Relaxed structures: P4/nmm SrHCl(001) on P63/mmc InSe(0001)

5 cells of SrHCl(001) on 6 of InSe(0001), with [100] along [11-20]; the film is strained by +2.4% and −1.4% in the plane and −0.4% along its normal. The learned potential PET-MAD placed the film on the substrate, for up to three pairs of terminations. DFT then relaxed up to 6 Å on each side of the interface, with the rest of the substrate held and the rest of the film rigid, and the same atoms of each slab alone.

The interface (30 Cl, 30 H, 36 In, 36 Se and 30 Sr atoms), relaxed in r2SCAN+rVV10:
162
Lattice="4.0256 0 0 0 20.9178 0 0 0 57.6" pbc="T T F"
Se 0.006 2.33 6.757
Se 2.019 5.816 6.757
Se 0.006 9.303 6.757
Se 2.019 12.789 6.757
Se 0.006 16.275 6.757
Se 2.019 19.762 6.757
In 2.019 1.17 8.027
In 0.006 4.656 8.027
In 2.019 8.142 8.027
In 0.006 11.629 8.027
In 2.019 15.115 8.027
In 0.006 18.601 8.027
In 2.013 1.162 10.824
In 0 4.648 10.824
In 2.013 8.135 10.824
In 0 11.621 10.824
In 2.013 15.107 10.824
In 0 18.594 10.824
Se 0 2.324 12.092
Se 2.013 5.811 12.092
Se 0 9.297 12.092
Se 2.013 12.783 12.092
Se 0 16.269 12.092
Se 2.013 19.756 12.092
Se 2.013 1.162 15.221
Se 0 4.648 15.221
Se 2.013 8.135 15.221
Se 0 11.621 15.221
Se 2.013 15.107 15.221
Se 0 18.594 15.221
In 0 2.324 16.489
In 2.013 5.811 16.489
In 0 9.297 16.489
In 2.013 12.783 16.489
In 0 16.269 16.489
In 2.013 19.756 16.489
In 0 2.324 19.28
In 2.013 5.811 19.28
In 0 9.297 19.28
In 2.013 12.783 19.28
In 0 16.269 19.28
In 2.013 19.756 19.28
Se 2.013 1.162 20.547
Se 0 4.648 20.547
Se 2.013 8.135 20.547
Se 0 11.621 20.547
Se 2.013 15.107 20.547
Se 0 18.594 20.547
Se 0 2.324 23.676
Se 2.013 5.811 23.676
Se 0 9.297 23.676
Se 2.013 12.783 23.676
Se 0 16.269 23.676
Se 2.013 19.756 23.676
In 2.013 1.161 24.93
In 0 4.655 24.927
In 2.013 8.13 24.914
In 0 11.624 24.943
In 2.013 15.104 24.947
In 0 18.6 24.957
In 2.01 1.171 27.705
In 0.001 4.686 27.692
In 2.01 8.106 27.669
In 0.001 11.611 27.733
In 2.011 15.084 27.746
In 0 18.609 27.765
Se 4.022 2.362 28.927
Se 4.022 9.254 28.921
Se 2.014 5.812 28.974
Se 2.014 12.752 29.024
Se 4.023 16.265 29
Se 2.014 19.788 29.027
Cl 0.043 5.77 32.147
Cl 0.047 14.145 32.112
Cl 0.047 18.325 32.118
Cl 0.052 1.55 32.243
Cl 0.052 9.994 32.247
Sr 2.062 12.073 33.232
Sr 2.061 16.233 33.206
Sr 2.062 20.393 33.232
Sr 2.061 3.68 33.253
Sr 2.061 7.864 33.254
H 2.062 1.584 34.628
H 0.048 3.688 34.624
H 2.06 5.773 34.619
H 0.048 7.857 34.624
H 2.062 9.963 34.628
H 0.049 12.08 34.624
H 2.061 14.156 34.603
H 0.048 16.233 34.599
H 2.061 18.309 34.604
H 0.049 20.386 34.626
Sr 0.049 1.579 36.005
Sr 0.048 5.773 36.023
Sr 0.049 9.968 36.004
Sr 0.048 14.148 36.011
Sr 0.048 18.317 36.01
Cl 2.061 3.682 37.031
Cl 2.061 7.865 37.031
Cl 2.061 12.049 37.031
Cl 2.061 16.232 37.031
Cl 2.061 20.416 37.031
Cl 0.048 1.59 39.079
Cl 0.048 5.773 39.079
Cl 0.048 9.957 39.079
Cl 0.048 14.141 39.079
Cl 0.048 18.324 39.079
Sr 2.061 3.682 40.109
Sr 2.061 7.865 40.109
Sr 2.061 12.049 40.109
Sr 2.061 16.232 40.109
Sr 2.061 20.416 40.109
H 2.061 1.59 41.512
H 0.048 3.682 41.512
H 2.061 5.773 41.512
H 0.048 7.865 41.512
H 2.061 9.957 41.512
H 0.048 12.049 41.512
H 2.061 14.141 41.512
H 0.048 16.232 41.512
H 2.061 18.324 41.512
H 0.048 20.416 41.512
Sr 0.048 1.59 42.914
Sr 0.048 5.773 42.914
Sr 0.048 9.957 42.914
Sr 0.048 14.141 42.914
Sr 0.048 18.324 42.914
Cl 2.061 3.682 43.945
Cl 2.061 7.865 43.945
Cl 2.061 12.049 43.945
Cl 2.061 16.232 43.945
Cl 2.061 20.416 43.945
Cl 0.048 1.59 45.993
Cl 0.048 5.773 45.993
Cl 0.048 9.957 45.993
Cl 0.048 14.141 45.993
Cl 0.048 18.324 45.993
Sr 2.055 3.683 47.036
Sr 2.055 7.866 47.036
Sr 2.055 12.05 47.036
Sr 2.055 16.233 47.036
Sr 2.055 20.417 47.036
H 2.055 1.59 48.425
H 0.048 3.682 48.424
H 2.055 5.774 48.425
H 0.048 7.865 48.424
H 2.055 9.957 48.425
H 0.048 12.049 48.424
H 2.055 14.141 48.425
H 0.048 16.233 48.424
H 2.055 18.324 48.425
H 0.048 20.416 48.424
Sr 0.05 1.589 49.819
Sr 0.05 5.773 49.819
Sr 0.05 9.956 49.819
Sr 0.05 14.14 49.819
Sr 0.05 18.323 49.819
Cl 2.062 3.683 50.925
Cl 2.062 7.867 50.925
Cl 2.062 12.05 50.925
Cl 2.062 16.234 50.925
Cl 2.062 20.417 50.925

The strained slab of P4/nmm SrHCl(001) alone (30 Cl, 30 H and 30 Sr atoms), relaxed in r2SCAN+rVV10:
90
Lattice="4.0256 0 0 0 20.9178 0 0 0 32" pbc="T T F"
Cl 0.047 1.59 6.585
Cl 0.047 5.774 6.585
Cl 0.047 9.957 6.585
Cl 0.047 14.141 6.585
Cl 0.047 18.324 6.585
Sr 2.061 3.682 7.689
Sr 2.061 7.865 7.689
Sr 2.061 12.049 7.689
Sr 2.061 16.232 7.689
Sr 2.061 20.416 7.689
H 2.061 1.588 9.086
H 0.046 3.68 9.085
H 2.061 5.771 9.086
H 0.046 7.864 9.085
H 2.061 9.955 9.086
H 0.046 12.047 9.085
H 2.061 14.138 9.086
H 0.046 16.231 9.085
H 2.061 18.322 9.086
H 0.046 20.415 9.085
Sr 0.048 1.588 10.477
Sr 0.048 5.772 10.477
Sr 0.048 9.956 10.477
Sr 0.048 14.139 10.477
Sr 0.048 18.323 10.477
Cl 2.059 3.678 11.521
Cl 2.059 7.862 11.521
Cl 2.059 12.045 11.521
Cl 2.059 16.229 11.521
Cl 2.059 20.413 11.521
Cl 0.046 1.587 13.569
Cl 0.046 5.77 13.569
Cl 0.046 9.954 13.569
Cl 0.046 14.137 13.569
Cl 0.046 18.321 13.569
Sr 2.059 3.678 14.599
Sr 2.059 7.862 14.599
Sr 2.059 12.045 14.599
Sr 2.059 16.229 14.599
Sr 2.059 20.413 14.599
H 2.059 1.587 16.002
H 0.046 3.678 16.002
H 2.059 5.77 16.002
H 0.046 7.862 16.002
H 2.059 9.954 16.002
H 0.046 12.045 16.002
H 2.059 14.137 16.002
H 0.046 16.229 16.002
H 2.059 18.321 16.002
H 0.046 20.413 16.002
Sr 0.046 1.587 17.404
Sr 0.046 5.77 17.404
Sr 0.046 9.954 17.404
Sr 0.046 14.137 17.404
Sr 0.046 18.321 17.404
Cl 2.059 3.678 18.435
Cl 2.059 7.862 18.435
Cl 2.059 12.045 18.435
Cl 2.059 16.229 18.435
Cl 2.059 20.413 18.435
Cl 0.046 1.587 20.483
Cl 0.046 5.77 20.483
Cl 0.046 9.954 20.483
Cl 0.046 14.137 20.483
Cl 0.046 18.321 20.483
Sr 2.053 3.679 21.526
Sr 2.053 7.863 21.526
Sr 2.053 12.046 21.526
Sr 2.053 16.23 21.526
Sr 2.053 20.414 21.526
H 2.054 1.587 22.915
H 0.046 3.679 22.914
H 2.054 5.77 22.915
H 0.046 7.862 22.914
H 2.054 9.954 22.915
H 0.046 12.046 22.914
H 2.054 14.137 22.915
H 0.046 16.229 22.914
H 2.054 18.321 22.915
H 0.046 20.413 22.914
Sr 0.048 1.586 24.309
Sr 0.048 5.769 24.309
Sr 0.048 9.953 24.309
Sr 0.048 14.136 24.309
Sr 0.048 18.32 24.309
Cl 2.06 3.68 25.415
Cl 2.06 7.863 25.415
Cl 2.06 12.047 25.415
Cl 2.06 16.23 25.415
Cl 2.06 20.414 25.415
